Relaxed crystal structures

YCo (I41/amd), relaxed in r2SCAN:
{"group": "I4_1/amd", "origin": 2, "cell": {"a": 3.98, "c": 21.115}, "sites": [["Y", "8e", 0, 0.25, 0.1792], ["Co", "8e", 0, 0.25, 0.0258]]}

CoSb (P63/mmc), relaxed in r2SCAN:
{"group": "P6_3/mmc", "cell": {"a": 3.871, "c": 5.158}, "sites": [["Co", "2a", 0, 0, 0], ["Sb", "2c", "1/3", "2/3", 0.25]]}

CoIr (P63/mmc), relaxed in r2SCAN:
{"group": "P6_3/mmc", "cell": {"a": 2.669, "c": 8.38}, "sites": [["Co", "2a", 0, 0, 0], ["Ir", "2c", "1/3", "2/3", 0.25]]}

CoRu (P63/mmc), relaxed in r2SCAN:
{"group": "P6_3/mmc", "cell": {"a": 2.626, "c": 8.328}, "sites": [["Co", "2a", 0, 0, 0], ["Ru", "2c", "1/3", "2/3", 0.25]]}

CoIr2 (P63mc), relaxed in r2SCAN:
{"group": "P6_3mc", "cell": {"a": 2.683, "c": 12.807}, "sites": [["Ir", "2a", 0, 0, 0], ["Co", "2b", "1/3", "2/3", 0.1611], ["Ir", "2b", "1/3", "2/3", 0.8229]]}

LaCoGe (I41md), relaxed in r2SCAN:
{"group": "I4_1md", "cell": {"a": 4.279, "c": 14.322}, "sites": [["La", "4a", 0, 0, 0], ["Co", "4a", 0, 0, 0.5895], ["Ge", "4a", 0, 0, 0.4208]]}

NdCoSi (I41md), relaxed in r2SCAN:
{"group": "I4_1md", "cell": {"a": 4.163, "c": 13.639}, "sites": [["Nd", "4a", 0, 0, 0], ["Co", "4a", 0, 0, 0.5908], ["Si", "4a", 0, 0, 0.42]]}

ThCoSi (I41md), relaxed in r2SCAN:
{"group": "I4_1md", "cell": {"a": 4.109, "c": 13.714}, "sites": [["Th", "4a", 0, 0, 0], ["Co", "4a", 0, 0, 0.5927], ["Si", "4a", 0, 0, 0.4221]]}

GdCo (I41/amd), relaxed in r2SCAN:
{"group": "I4_1/amd", "origin": 2, "cell": {"a": 3.94, "c": 22.171}, "sites": [["Gd", "8e", 0, 0.25, 0.1795], ["Co", "8e", 0, 0.25, 0.0248]]}

LaCo (I41/amd), relaxed in r2SCAN:
{"group": "I4_1/amd", "origin": 2, "cell": {"a": 4.071, "c": 23.83}, "sites": [["La", "8e", 0, 0.25, 0.1828], ["Co", "8e", 0, 0.25, 0.0218]]}

LuCo (P63/mmc), relaxed in r2SCAN:
{"group": "P6_3/mmc", "cell": {"a": 4.446, "c": 4.527}, "sites": [["Co", "2a", 0, 0, 0], ["Lu", "2c", "1/3", "2/3", 0.25]]}

YCo (I41/amd), relaxed in r2SCAN:
{"group": "I4_1/amd", "origin": 2, "cell": {"a": 4.579, "c": 16.009}, "sites": [["Y", "8e", 0, 0.25, 0.1679], ["Co", "8c", 0, 0, 0]]}

YCo (R-3m), relaxed in r2SCAN:
{"group": "R-3m", "cell": {"a": 3.909, "c": 20.766}, "sites": [["Y", "6c", 0, 0, 0.0905], ["Co", "6c", 0, 0, 0.3309]]}

YCo (Cmcm), relaxed in r2SCAN:
{"group": "Cmcm", "cell": {"a": 4.108, "b": 10.452, "c": 3.894}, "sites": [["Y", "4c", 0, 0.1431, 0.25], ["Co", "4c", 0, 0.447, 0.25]]}

YCo (P63/mmc), relaxed in r2SCAN:
{"group": "P6_3/mmc", "cell": {"a": 4.602, "c": 4.562}, "sites": [["Co", "2a", 0, 0, 0], ["Y", "2c", "1/3", "2/3", 0.25]]}
